Relaxed point defects in ZnGeGa2N4 (Pmn21)

Each is one defect in a periodic cell, named by the atoms that it adds and removes. Nearby atoms may have rearranged, and its site needn't be the most stable one. Unless it was free, the lattice is the bulk crystal's, which may come from another functional.

One interstitial N atom (Ga16Ge8N33Zn8, charge +3), loosely relaxed in r2SCAN:
65
Lattice="6.3952 5.4794 -5.1858 6.3952 -5.4794 -5.1858 -6.3952 5.4794 -5.1858" pbc="T T T"
N 6.392 4.661 -13.512
Ga 7.951 3.642 -12.95
Ga 4.803 3.705 -13.014
Zn 3.239 6.395 -12.95
N 6.404 0.988 -11.15
N 1.676 3.656 -11.004
N 4.697 3.683 -11.039
N 8.057 3.657 -11.008
N 1.669 9.145 -11.007
N 3.152 0.839 -10.938
N 9.571 0.853 -10.927
Ga 4.749 1.814 -10.852
N 3.185 6.339 -10.931
Ga 1.571 1.833 -10.36
Ga 7.977 1.83 -10.406
Ge 3.178 4.562 -10.386
Zn 6.385 4.594 -10.377
Ga 1.621 7.334 -10.356
Zn -0.029 4.534 -10.341
Zn 0.035 10.101 -10.332
N 5.037 1.682 -8.701
N 3.178 -1.016 -8.492
N 9.569 -0.982 -8.473
N 3.152 4.518 -8.504
N -1.549 1.85 -8.432
N 1.444 1.849 -8.423
N 7.888 1.853 -8.444
N -1.518 7.317 -8.419
N 1.504 7.323 -8.439
N 6.409 -0.897 -8.342
N -0.023 4.617 -8.341
N 6.387 4.679 -8.333
N 4.224 2.136 -8.031
Ga 8.033 -1.878 -7.751
Ga 4.772 -1.825 -7.753
Ge -0.072 0.959 -7.762
Ga -1.622 3.663 -7.763
Ga 1.559 3.669 -7.76
Ge 0.016 6.395 -7.84
Zn 3.162 6.476 -7.766
Ga 7.965 3.684 -7.748
Zn 2.78 0.682 -7.616
Ge 6.733 0.729 -7.634
Ga 4.75 4.182 -7.582
N 6.379 -4.455 -5.904
N -0.023 1.017 -5.897
N 6.393 1.009 -5.878
N 4.691 -1.825 -5.826
N -1.699 3.663 -5.819
N 1.674 3.657 -5.828
N 4.701 3.701 -5.763
N 3.172 0.837 -5.7
Ga 4.774 -3.652 -5.185
Ge 3.183 -0.965 -5.159
Ga -1.614 1.836 -5.176
Ga 1.561 1.843 -5.178
Ga 4.766 1.829 -5.184
Ge -3.207 4.537 -5.182
Zn -0.019 4.578 -5.207
Ge 3.138 4.57 -5.143
N 3.167 -1.025 -3.3
N -1.521 1.842 -3.233
N 1.519 1.831 -3.247
Zn 3.168 0.865 -2.652
Ge 0.012 1.002 -2.582

One interstitial N atom (Ga16Ge8N33Zn8, charge -1), loosely relaxed in r2SCAN:
65
Lattice="6.3952 5.4794 -5.1858 6.3952 -5.4794 -5.1858 -6.3952 5.4794 -5.1858" pbc="T T T"
N 6.325 4.55 -13.542
Ga 4.738 3.637 -12.97
Ga 7.989 3.705 -12.985
N 1.707 3.747 -11.153
N 6.397 1.062 -11.087
N 3.218 0.826 -11.012
N 4.687 3.642 -11.027
N 8.109 3.68 -11.035
N 3.18 6.375 -10.963
N 1.694 9.142 -11.016
N 9.628 0.893 -10.922
Ga 1.65 1.903 -10.531
Ga 4.755 1.821 -10.372
Ga 8.016 1.851 -10.388
Zn 0.035 4.6 -10.397
Ge 3.203 4.591 -10.407
Ga 1.601 7.322 -10.368
Zn 6.388 4.503 -10.324
N 1.66 2.364 -8.768
N 3.236 -1.075 -8.543
N 9.594 -0.963 -8.54
N 3.3 4.674 -8.537
N 6.39 -0.801 -8.376
N -1.46 1.825 -8.429
N 4.886 1.845 -8.432
N 7.918 1.849 -8.447
N -0.029 4.754 -8.362
N -1.542 7.331 -8.435
N 1.503 7.347 -8.426
N 6.421 4.615 -8.317
Ga 7.99 -1.805 -7.893
Ga 4.843 -1.81 -7.775
Zn 9.599 0.936 -7.807
Ge 6.414 0.97 -7.792
Ga -1.534 3.661 -7.789
Ga 4.784 3.688 -7.801
Ga 8.009 3.659 -7.767
Ga 1.649 3.941 -7.847
Ge -0.029 6.5 -7.771
Zn 3.222 6.505 -7.76
Zn 3.37 0.749 -7.706
N 1.557 1.405 -7.71
Ge -0.128 0.785 -7.632
N 6.441 -4.467 -5.973
N 6.409 1.045 -5.923
N -1.659 3.653 -5.851
N 1.696 3.741 -5.905
N 4.71 3.67 -5.858
N 4.748 -1.829 -5.83
N -0.143 0.896 -5.766
N 3.295 0.815 -5.667
Ga 1.592 1.808 -5.505
Ga 4.872 -3.656 -5.191
Ge 3.238 -0.95 -5.162
Ga 4.819 1.85 -5.182
Ge -3.176 4.547 -5.221
Zn 0.007 4.613 -5.221
Ge 3.211 4.577 -5.217
Zn 6.404 4.611 -5.21
Ga -1.645 1.844 -5.143
N 1.515 1.85 -3.38
N 3.223 -1.055 -3.301
N -1.486 1.873 -3.224
Zn 3.168 0.892 -2.695
Ge 0.035 0.951 -2.669

One interstitial N atom (Ga16Ge8N33Zn8, charge -3), loosely relaxed in r2SCAN:
65
Lattice="6.3952 5.4794 -5.1858 6.3952 -5.4794 -5.1858 -6.3952 5.4794 -5.1858" pbc="T T T"
N 6.419 4.73 -13.563
Ga 7.984 3.739 -12.965
Ga 4.826 3.769 -12.981
N 1.745 3.721 -11.227
N 6.408 1.093 -11.052
N 3.195 0.876 -10.95
N 4.704 3.67 -11.039
N 8.109 3.684 -11.02
N 1.684 9.133 -11.018
N 9.684 0.92 -10.925
N 3.137 6.342 -10.891
Ga 1.549 1.861 -10.619
Ga 8.061 1.845 -10.374
Ga 4.784 1.858 -10.371
Ge 3.179 4.55 -10.414
Zn 6.396 4.603 -10.436
Zn 0.048 4.465 -10.317
Ga 1.587 7.315 -10.335
N 0.426 2.416 -9.285
N 3.222 -1.034 -8.518
N 9.61 -0.982 -8.545
N 3.146 4.446 -8.54
N 4.915 1.825 -8.435
N 7.883 1.831 -8.432
N 6.368 4.568 -8.415
N -1.496 7.411 -8.382
N 1.506 7.364 -8.394
N 6.364 -0.835 -8.35
N -1.723 1.794 -8.274
N -0.061 4.75 -8.274
Ga 7.997 -1.828 -7.945
Ga 1.518 3.528 -7.877
Ga 4.805 -1.861 -7.773
Ge 6.405 0.933 -7.761
Ge 0.082 1.119 -7.85
Ga -1.606 3.647 -7.771
Ga 4.754 3.648 -7.802
Ga 7.964 3.65 -7.779
Zn 3.189 6.369 -7.768
Zn 3.408 0.781 -7.661
Zn 9.494 0.868 -7.727
Ge -0.011 6.49 -7.729
N 1.81 1.691 -7.401
N 4.719 -1.843 -5.852
N -0.138 0.988 -5.878
N 6.422 1.009 -5.89
N 4.695 3.65 -5.859
N -1.7 3.697 -5.82
N 1.655 3.807 -5.799
N 3.376 0.786 -5.571
Ga 1.627 1.821 -5.461
Ga -1.656 1.841 -5.224
Ge -3.209 4.571 -5.194
Zn -0.019 4.638 -5.203
Ge 3.197 4.609 -5.224
Zn 6.384 4.613 -5.228
Ga 5.029 -3.601 -5.058
Ge 3.253 -0.964 -5.14
Ga 4.855 1.844 -5.135
N 1.501 1.82 -3.389
N 3.168 -1.013 -3.268
N -1.554 1.825 -3.289
Ge -0.016 0.904 -2.769
Zn 3.187 0.94 -2.685
N 0.003 0.9 -0.951

One interstitial N atom (Ga16Ge8N33Zn8, charge +2, atomic moments summing to 0.8 μB), loosely relaxed in r2SCAN:
65
Lattice="6.3952 5.4794 -5.1858 6.3952 -5.4794 -5.1858 -6.3952 5.4794 -5.1858" pbc="T T T"
N 6.383 4.66 -13.507
Ga 7.948 3.646 -12.956
Ga 4.794 3.688 -12.999
Zn 3.227 6.396 -12.949
N 6.415 0.991 -11.155
N 1.678 3.659 -11.002
N 4.695 3.668 -11.029
N 8.058 3.661 -11.012
N 1.668 9.148 -11.012
N 3.158 0.842 -10.94
N 9.576 0.858 -10.928
N 3.185 6.337 -10.927
Ga 4.77 1.8 -10.716
Ga 1.579 1.836 -10.361
Ga 7.985 1.832 -10.399
Ge 3.183 4.56 -10.378
Zn 6.38 4.589 -10.375
Ga 1.609 7.33 -10.368
Zn 0.027 10.102 -10.334
N 5.124 1.605 -8.703
N 3.175 -1.012 -8.491
N 9.569 -0.986 -8.469
N 3.144 4.547 -8.497
N 1.436 1.845 -8.423
N 7.928 1.85 -8.441
N -1.548 1.851 -8.427
N -0.023 4.626 -8.354
N -1.524 7.317 -8.435
N 1.493 7.326 -8.445
N 6.417 -0.901 -8.34
N 6.367 4.662 -8.326
N 4.255 2.093 -8.024
Ga 8.018 -1.866 -7.753
Ga 4.781 -1.819 -7.762
Ge -0.073 0.958 -7.758
Ga -1.618 3.669 -7.767
Ga 1.561 3.671 -7.77
Ga 7.965 3.675 -7.758
Ge 0.002 6.404 -7.836
Zn 3.158 6.471 -7.769
Ge 6.642 0.791 -7.705
Zn 2.816 0.712 -7.636
Ga 4.726 4.085 -7.605
N 6.379 -4.449 -5.898
N -0.026 1.019 -5.89
N 6.387 1.021 -5.907
N 4.688 -1.816 -5.829
N -1.698 3.665 -5.822
N 1.679 3.657 -5.831
N 4.7 3.72 -5.757
N 3.164 0.836 -5.702
Ga 4.773 -3.643 -5.181
Ge 3.179 -0.959 -5.156
Zn 6.371 -0.92 -5.177
Ga -1.619 1.839 -5.172
Ga 1.564 1.845 -5.17
Ga 4.766 1.843 -5.205
Ge -3.208 4.543 -5.185
Zn -0.013 4.58 -5.203
Ge 3.144 4.575 -5.139
N 3.168 -1.017 -3.297
N -1.523 1.842 -3.229
N 1.51 1.824 -3.238
Zn 3.174 0.878 -2.638
Ge 0.001 0.985 -2.577

One interstitial N atom (Ga16Ge8N33Zn8, charge -2, atomic moments summing to 0.8 μB), loosely relaxed in r2SCAN:
65
Lattice="6.3952 5.4794 -5.1858 6.3952 -5.4794 -5.1858 -6.3952 5.4794 -5.1858" pbc="T T T"
N 6.413 4.708 -13.556
Ga 4.814 3.75 -12.981
Ga 7.987 3.725 -12.968
N 1.723 3.72 -11.2
N 6.399 1.081 -11.067
N 3.199 0.87 -10.951
N 4.701 3.675 -11.038
N 8.106 3.684 -11.023
N 1.679 9.143 -11.02
N 9.643 0.902 -10.939
N 3.141 6.345 -10.905
Ga 1.571 1.861 -10.615
Ga 8.036 1.847 -10.378
Ga 4.785 1.859 -10.378
Ge 3.176 4.555 -10.41
Zn 6.393 4.602 -10.42
Zn 0.046 4.53 -10.331
Ga 1.584 7.322 -10.345
N 0.594 2.366 -9.147
N 3.228 -1.051 -8.521
N 9.603 -0.984 -8.542
N 3.161 4.454 -8.535
N 6.366 -0.83 -8.352
N 4.926 1.838 -8.443
N 7.892 1.839 -8.435
N 6.376 4.594 -8.394
N -1.51 7.397 -8.398
N 1.5 7.359 -8.405
N -1.691 1.792 -8.328
N -0.051 4.743 -8.293
Ga 7.991 -1.819 -7.924
Ga 4.815 -1.859 -7.765
Ge 6.411 0.942 -7.77
Ge 0.05 1.059 -7.818
Ga -1.596 3.649 -7.788
Ga 1.548 3.58 -7.835
Ga 4.767 3.657 -7.801
Ga 7.971 3.659 -7.782
Zn 3.181 6.376 -7.783
Zn 3.442 0.762 -7.701
Zn 9.509 0.88 -7.743
Ge -0.018 6.487 -7.745
N 1.829 1.654 -7.465
N 6.377 -4.53 -6.083
N -0.125 0.999 -5.881
N 6.408 1.017 -5.898
N 4.694 3.659 -5.859
N 4.736 -1.844 -5.825
N -1.699 3.686 -5.837
N 1.651 3.778 -5.809
N 3.328 0.803 -5.617
Ga 1.606 1.829 -5.417
Ga -1.658 1.844 -5.215
Ga 4.833 1.851 -5.151
Ge -3.203 4.563 -5.2
Zn -0.027 4.634 -5.205
Ge 3.192 4.596 -5.22
Zn 6.384 4.617 -5.223
Ga 4.925 -3.643 -5.097
Ge 3.241 -0.957 -5.147
N 1.495 1.825 -3.366
N 3.177 -1.008 -3.28
N -1.552 1.828 -3.281
Ge -0.022 0.921 -2.733
Zn 3.186 0.934 -2.674

One interstitial Zn atom (Ga16Ge8N32Zn9, charge +2), loosely relaxed in r2SCAN:
65
Lattice="6.3952 5.4794 -5.1858 6.3952 -5.4794 -5.1858 -6.3952 5.4794 -5.1858" pbc="T T T"
N 6.408 4.61 -13.514
Ga 4.81 3.65 -12.952
Ga 8.007 3.65 -12.952
N 6.409 1 -11.103
N 3.293 0.795 -10.963
N 9.524 0.795 -10.963
N 1.67 3.622 -10.995
N 4.706 3.65 -11.016
N 8.11 3.651 -11.016
N 1.712 9.162 -11.014
N 3.201 6.319 -10.93
Ga 1.745 1.698 -10.471
Ga 4.83 1.831 -10.385
Ga 7.987 1.832 -10.385
Ge 3.205 4.537 -10.359
Zn 6.408 4.554 -10.358
Ga 1.638 7.348 -10.372
Zn 0.012 10.047 -10.362
Zn 0.016 2.992 -9.439
N 3.207 -0.996 -8.471
N 9.611 -0.995 -8.471
N -1.456 1.857 -8.451
N 1.482 1.852 -8.451
N 3.218 4.477 -8.492
N 4.879 1.858 -8.449
N 7.936 1.858 -8.449
N -1.496 7.311 -8.438
N 1.522 7.311 -8.437
N 6.408 -0.814 -8.295
N 0.013 4.613 -8.268
N 6.408 4.643 -8.327
Ga 4.813 -1.82 -7.792
Ga 8.004 -1.82 -7.795
Zn 3.23 0.908 -7.777
Zn 9.585 0.907 -7.776
Ge 6.408 1.007 -7.838
Ga 4.821 3.678 -7.774
Ga 7.996 3.679 -7.772
Ge 0.013 6.433 -7.79
Zn 3.191 6.379 -7.814
Ge 0.012 0.872 -7.722
Ga -1.671 3.698 -7.657
Ga 1.697 3.697 -7.658
N 6.407 1.182 -5.969
N 6.407 -4.461 -5.887
N 0.012 0.986 -5.874
N 4.748 -1.856 -5.808
N -1.667 3.62 -5.761
N 1.692 3.621 -5.763
N 4.709 3.682 -5.83
N 3.218 0.84 -5.745
Zn 6.408 -0.646 -5.54
Ga 4.675 -3.778 -5.284
Ge 3.214 -0.941 -5.172
Ga -1.592 1.785 -5.155
Ga 1.616 1.786 -5.156
Ga 4.781 1.868 -5.187
Zn 0.012 4.588 -5.167
Ge -3.173 4.522 -5.149
Ge 3.199 4.521 -5.149
N 3.203 -1.001 -3.306
N -1.502 1.826 -3.213
N 1.528 1.827 -3.215
Ge 0.014 0.938 -2.588
Zn 3.23 0.902 -2.628

One interstitial Ga atom (Ga17Ge8N32Zn8, charge +3), loosely relaxed in r2SCAN:
65
Lattice="6.3952 5.4794 -5.1858 6.3952 -5.4794 -5.1858 -6.3952 5.4794 -5.1858" pbc="T T T"
N 6.395 4.615 -13.514
Ga 4.807 3.64 -12.945
Ga 7.982 3.64 -12.945
N 6.395 0.986 -11.102
N 3.282 0.775 -10.959
N 9.508 0.775 -10.96
N 1.633 3.587 -10.965
N 4.679 3.643 -11.013
N 8.112 3.643 -11.014
N 1.698 9.148 -11.012
N 3.184 6.303 -10.935
Ga 1.727 1.653 -10.477
Ga 4.812 1.825 -10.397
Ga 7.978 1.825 -10.397
Zn 6.395 4.544 -10.364
Ga 1.619 7.332 -10.37
Zn 0 10.022 -10.357
Ge 3.186 4.528 -10.344
Ga -0.001 3.144 -9.46
N 3.179 -0.992 -8.455
N 9.611 -0.992 -8.456
N -1.411 1.915 -8.496
N 1.409 1.916 -8.496
N 4.85 1.867 -8.463
N 7.939 1.867 -8.463
N 3.197 4.475 -8.481
N -1.505 7.298 -8.436
N 1.504 7.298 -8.436
N 6.395 4.636 -8.331
N 6.395 -0.81 -8.236
N 0 4.555 -8.172
Ge 6.395 1.06 -7.867
Ga 4.773 -1.852 -7.823
Ga 8.017 -1.852 -7.823
Zn 3.227 0.905 -7.773
Zn 9.562 0.905 -7.774
Ga 4.807 3.683 -7.77
Ga 7.982 3.683 -7.77
Ge 0 6.413 -7.793
Zn 3.168 6.372 -7.809
Ge -0.001 0.878 -7.731
Ga -1.714 3.693 -7.595
Ga 1.713 3.693 -7.596
N 6.395 1.188 -5.985
N 6.395 -4.475 -5.885
Zn 6.396 -0.687 -5.927
N 0 0.979 -5.884
N 4.762 -1.893 -5.779
N 4.697 3.668 -5.826
N 3.211 0.824 -5.749
N -1.686 3.603 -5.714
N 1.686 3.603 -5.715
Ga 4.668 -3.827 -5.291
Ge 3.209 -0.951 -5.157
Ga 4.777 1.852 -5.184
Zn 0 4.58 -5.158
Ga -1.606 1.758 -5.149
Ga 1.606 1.758 -5.149
Ge -3.198 4.507 -5.134
Ge 3.198 4.507 -5.135
N 3.197 -1.005 -3.294
N -1.519 1.805 -3.21
N 1.518 1.805 -3.209
Ge 0 0.923 -2.586
Zn 3.227 0.892 -2.623

One interstitial Ga atom (Ga17Ge8N32Zn8, charge +1), loosely relaxed in r2SCAN:
65
Lattice="6.3952 5.4794 -5.1858 6.3952 -5.4794 -5.1858 -6.3952 5.4794 -5.1858" pbc="T T T"
N 6.395 4.622 -13.526
Ga 4.819 3.642 -12.941
Ga 7.971 3.642 -12.941
Zn 3.187 6.373 -12.948
N 1.841 3.598 -11.191
N 6.395 1.051 -11.026
N 4.741 3.655 -11.007
N 8.05 3.655 -11.007
N 1.671 9.108 -11.029
N 3.211 0.824 -10.944
N 9.579 0.824 -10.944
N 3.185 6.31 -10.922
Ga 1.631 1.797 -10.451
Ga 4.779 1.835 -10.37
Ga 8.011 1.835 -10.371
Ge 3.216 4.525 -10.392
Zn 6.395 4.572 -10.365
Ga 1.595 7.285 -10.367
Ga 0 3.373 -9.3
N 3.126 -0.979 -8.498
N 9.664 -0.979 -8.497
N 3.203 4.463 -8.502
N 4.853 1.841 -8.439
N 7.937 1.841 -8.439
N -1.503 1.86 -8.407
N 1.502 1.86 -8.406
N -1.5 7.289 -8.42
N 1.499 7.29 -8.421
N 6.395 -0.845 -8.285
N 6.395 4.622 -8.347
Ga 4.719 -1.859 -7.917
Ga 8.07 -1.859 -7.917
Ge 6.395 1.006 -7.855
Zn 3.207 0.893 -7.762
Ga 4.816 3.662 -7.783
Ga 7.974 3.663 -7.783
N 0 4.584 -7.81
Zn 3.187 6.371 -7.791
Ge 0 0.898 -7.748
Ge 0 6.432 -7.71
Ga -1.755 3.661 -7.56
Ga 1.754 3.661 -7.561
N 4.553 -1.882 -6.005
Zn 6.395 -0.883 -5.98
N 6.395 1.064 -5.97
N 6.395 -4.526 -5.917
N 0 1.007 -5.898
N 4.724 3.629 -5.843
N 3.209 0.831 -5.735
N -1.741 3.62 -5.677
N 1.741 3.62 -5.678
Ga 4.764 -3.683 -5.266
Ge 3.179 -0.954 -5.205
Ga -1.615 1.763 -5.165
Ga 1.615 1.764 -5.165
Ga 4.8 1.805 -5.181
Ge -3.265 4.546 -5.155
Ge 3.265 4.547 -5.155
Zn 6.395 4.549 -5.187
Zn 0 4.591 -5.225
N 3.192 -1.016 -3.316
N -1.513 1.78 -3.247
N 1.513 1.78 -3.247
Ge 0 0.913 -2.594
Zn 3.208 0.891 -2.605

One interstitial Ga atom (Ga17Ge8N32Zn8, charge +2, atomic moments summing to 0.8 μB), loosely relaxed in r2SCAN:
65
Lattice="6.3952 5.4794 -5.1858 6.3952 -5.4794 -5.1858 -6.3952 5.4794 -5.1858" pbc="T T T"
N 6.395 4.621 -13.522
Ga 4.815 3.641 -12.945
Ga 7.974 3.641 -12.945
N 6.395 1.012 -11.064
N 1.758 3.604 -11.084
N 9.548 0.803 -10.95
N 4.718 3.647 -11.012
N 8.072 3.647 -11.012
N 1.685 9.12 -11.021
N 3.242 0.803 -10.95
N 3.191 6.311 -10.93
Ga 1.672 1.725 -10.471
Ga 4.796 1.828 -10.383
Ga 7.994 1.828 -10.383
Ge 3.215 4.532 -10.37
Zn 6.395 4.559 -10.366
Ga 1.607 7.3 -10.368
Zn 0 10.016 -10.367
Ga 0 3.24 -9.361
N 3.148 -0.982 -8.478
N 9.641 -0.982 -8.478
N 3.207 4.472 -8.493
N -1.46 1.89 -8.444
N 1.459 1.89 -8.444
N 4.854 1.851 -8.45
N 7.936 1.851 -8.45
N -1.504 7.294 -8.427
N 1.503 7.294 -8.427
N 6.395 -0.831 -8.252
N 6.395 4.626 -8.345
N 0 4.573 -8.003
Ga 4.738 -1.853 -7.868
Ga 8.052 -1.853 -7.868
Ge 6.395 1.029 -7.854
Zn 3.21 0.905 -7.771
Zn 9.58 0.905 -7.771
Ga 4.814 3.671 -7.776
Ga 7.976 3.671 -7.776
Ge 0 6.426 -7.751
Zn 3.179 6.373 -7.798
Ge -0.001 0.887 -7.734
Ga -1.742 3.684 -7.577
Ga 1.741 3.684 -7.577
Zn 6.395 -0.81 -5.961
N 6.395 1.107 -5.969
N 6.395 -4.524 -5.911
N 4.637 -1.875 -5.898
N 0 0.997 -5.888
N 4.709 3.641 -5.835
N 3.204 0.832 -5.744
N -1.712 3.621 -5.696
N 1.712 3.621 -5.696
Ga 4.723 -3.754 -5.285
Ge 3.18 -0.948 -5.184
Ga -1.61 1.769 -5.156
Ga 1.61 1.768 -5.156
Ga 4.788 1.821 -5.182
Zn 0 4.584 -5.183
Ge -3.236 4.529 -5.145
Ge 3.236 4.53 -5.145
N 3.188 -1.007 -3.307
N -1.515 1.796 -3.228
N 1.515 1.796 -3.228
Ge 0 0.915 -2.595
Zn 3.215 0.893 -2.612

One interstitial Ge atom (Ga16Ge9N32Zn8, charge +4), loosely relaxed in r2SCAN:
65
Lattice="6.3952 5.4794 -5.1858 6.3952 -5.4794 -5.1858 -6.3952 5.4794 -5.1858" pbc="T T T"
N 6.394 4.624 -13.515
Ga 4.809 3.642 -12.942
Ga 7.98 3.642 -12.943
N 6.395 0.976 -11.111
N 3.292 0.765 -10.961
N 9.5 0.766 -10.96
N 4.668 3.64 -11.014
N 8.12 3.639 -11.015
N 1.698 9.148 -11.011
N 1.608 3.575 -10.928
N 3.182 6.299 -10.933
Ga 1.73 1.624 -10.502
Ga 4.813 1.823 -10.402
Ga 7.977 1.823 -10.403
Zn 6.395 4.539 -10.368
Ga 1.617 7.335 -10.369
Zn 0 10.013 -10.356
Ge 3.188 4.528 -10.33
Ge 0.004 3.16 -9.443
N 4.85 1.877 -8.47
N 7.94 1.877 -8.47
N -1.359 1.974 -8.544
N 1.365 1.97 -8.541
N 3.202 4.484 -8.473
N 3.18 -0.992 -8.448
N 9.609 -0.992 -8.447
N -1.507 7.301 -8.438
N 1.506 7.301 -8.438
N 6.395 4.634 -8.339
N 6.395 -0.802 -8.226
N 0.001 4.537 -8.173
Ge 6.395 1.08 -7.871
Ga 4.778 -1.859 -7.835
Ga 8.011 -1.859 -7.835
Zn 3.292 0.875 -7.753
Zn 9.495 0.874 -7.75
Ga 4.812 3.69 -7.766
Ga 7.978 3.69 -7.767
Ge 0 6.431 -7.799
Zn 3.165 6.378 -7.808
Ge 0 0.881 -7.732
Ga -1.747 3.698 -7.571
Ga 1.748 3.698 -7.569
Zn 6.392 -0.681 -5.99
N 6.395 1.192 -5.986
N 6.395 -4.482 -5.893
N 0 0.978 -5.89
N 4.696 3.669 -5.824
N 4.784 -1.904 -5.746
N 3.212 0.82 -5.748
N -1.684 3.598 -5.703
N 1.684 3.598 -5.702
Ga 4.665 -3.853 -5.316
Ga 4.778 1.855 -5.183
Zn 0 4.579 -5.154
Ge 3.205 -0.952 -5.146
Ga -1.606 1.751 -5.147
Ga 1.606 1.751 -5.146
Ge -3.2 4.502 -5.13
Ge 3.2 4.503 -5.128
N 3.193 -0.996 -3.288
N -1.519 1.803 -3.207
N 1.518 1.803 -3.206
Ge 0 0.916 -2.592
Zn 3.23 0.898 -2.623

One interstitial Ge atom (Ga16Ge9N32Zn8, charge +2), loosely relaxed in r2SCAN:
65
Lattice="6.3952 5.4794 -5.1858 6.3952 -5.4794 -5.1858 -6.3952 5.4794 -5.1858" pbc="T T T"
N 6.394 4.621 -13.527
Ga 4.82 3.64 -12.942
Ga 7.97 3.64 -12.943
N 1.799 3.607 -11.138
N 6.395 1.018 -11.049
N 4.732 3.648 -11.01
N 8.058 3.649 -11.01
N 1.678 9.115 -11.026
N 3.234 0.809 -10.949
N 9.557 0.809 -10.95
N 3.191 6.312 -10.925
Ga 1.667 1.757 -10.474
Ga 4.791 1.829 -10.378
Ga 7.999 1.829 -10.379
Ge 3.22 4.53 -10.383
Zn 6.395 4.565 -10.364
Ga 1.6 7.293 -10.369
Ge 0.002 3.312 -9.333
N 3.132 -0.976 -8.484
N 9.657 -0.976 -8.483
N 3.206 4.469 -8.499
N 7.936 1.85 -8.447
N -1.482 1.88 -8.425
N 1.48 1.882 -8.424
N 4.853 1.85 -8.446
N -1.501 7.288 -8.424
N 1.501 7.289 -8.425
N 6.395 -0.836 -8.267
N 6.395 4.632 -8.344
Ga 4.721 -1.856 -7.898
Ga 8.069 -1.856 -7.897
Ge 6.395 1.026 -7.857
N 0.001 4.566 -7.92
Zn 3.218 0.898 -7.761
Zn 9.572 0.899 -7.761
Ga 4.819 3.671 -7.78
Ga 7.97 3.67 -7.781
Zn 3.182 6.371 -7.798
Ge -0.001 0.884 -7.736
Ge 0.001 6.435 -7.731
Ga -1.779 3.664 -7.548
Ga 1.78 3.665 -7.546
N 4.595 -1.872 -5.953
Zn 6.393 -0.851 -6.033
N 6.395 1.078 -5.967
N 6.396 -4.51 -5.907
N 0 1.003 -5.892
N 4.717 3.635 -5.839
N 3.204 0.833 -5.738
N -1.725 3.621 -5.676
N 1.725 3.621 -5.675
Ga 4.729 -3.723 -5.288
Ge 3.174 -0.95 -5.198
Ga -1.611 1.763 -5.155
Ga 1.61 1.763 -5.154
Ga 4.795 1.813 -5.182
Zn 6.395 4.548 -5.186
Zn 0 4.583 -5.193
Ge -3.255 4.537 -5.144
Ge 3.255 4.538 -5.144
N 3.189 -1.011 -3.313
N -1.516 1.79 -3.234
N 1.515 1.789 -3.232
Ge -0.001 0.919 -2.59
Zn 3.213 0.891 -2.612

One interstitial Ge atom (Ga16Ge9N32Zn8, charge +3, atomic moments summing to 0.8 μB), loosely relaxed in r2SCAN:
65
Lattice="6.3952 5.4794 -5.1858 6.3952 -5.4794 -5.1858 -6.3952 5.4794 -5.1858" pbc="T T T"
N 6.395 4.62 -13.524
Ga 4.816 3.637 -12.944
Ga 7.973 3.637 -12.945
N 6.395 0.992 -11.084
N 1.739 3.601 -11.053
N 3.26 0.789 -10.955
N 9.531 0.789 -10.955
N 4.713 3.641 -11.014
N 8.077 3.641 -11.015
N 1.686 9.125 -11.02
N 3.196 6.311 -10.936
Ga 1.699 1.702 -10.504
Ga 4.805 1.823 -10.389
Ga 7.986 1.823 -10.389
Ge 3.22 4.534 -10.365
Zn 6.395 4.552 -10.363
Ga 1.609 7.304 -10.374
Zn 0 10.02 -10.369
Ge 0.001 3.201 -9.343
N 3.148 -0.977 -8.467
N 9.641 -0.977 -8.466
N -1.421 1.927 -8.474
N 1.42 1.927 -8.474
N 4.856 1.858 -8.456
N 7.934 1.858 -8.456
N 3.212 4.477 -8.492
N -1.505 7.291 -8.435
N 1.504 7.291 -8.435
N 6.395 4.637 -8.342
N 6.395 -0.826 -8.243
N 0 4.546 -8.035
Ga 4.741 -1.849 -7.865
Ga 8.048 -1.849 -7.864
Ge 6.395 1.039 -7.854
Zn 3.231 0.904 -7.77
Zn 9.558 0.904 -7.77
Ga 4.82 3.677 -7.775
Ga 7.969 3.677 -7.775
Ge 0 6.433 -7.767
Zn 3.176 6.375 -7.803
Ge -0.001 0.872 -7.722
Ga -1.777 3.692 -7.552
Ga 1.778 3.692 -7.551
Zn 6.394 -0.801 -5.978
N 6.395 1.107 -5.967
N 6.395 -4.502 -5.905
N 4.654 -1.878 -5.869
N 0 0.993 -5.884
N 3.199 0.832 -5.751
N 4.709 3.646 -5.833
N -1.707 3.618 -5.686
N 1.707 3.618 -5.685
Ga 4.696 -3.776 -5.318
Ge 3.175 -0.945 -5.18
Ga 4.786 1.825 -5.188
Zn 0 4.583 -5.164
Ga -1.609 1.765 -5.149
Ga 1.608 1.765 -5.149
Ge -3.235 4.523 -5.136
Ge 3.235 4.523 -5.134
N 3.183 -1.002 -3.306
N -1.519 1.802 -3.22
N 1.518 1.802 -3.22
Ge -0.001 0.923 -2.595
Zn 3.219 0.895 -2.618
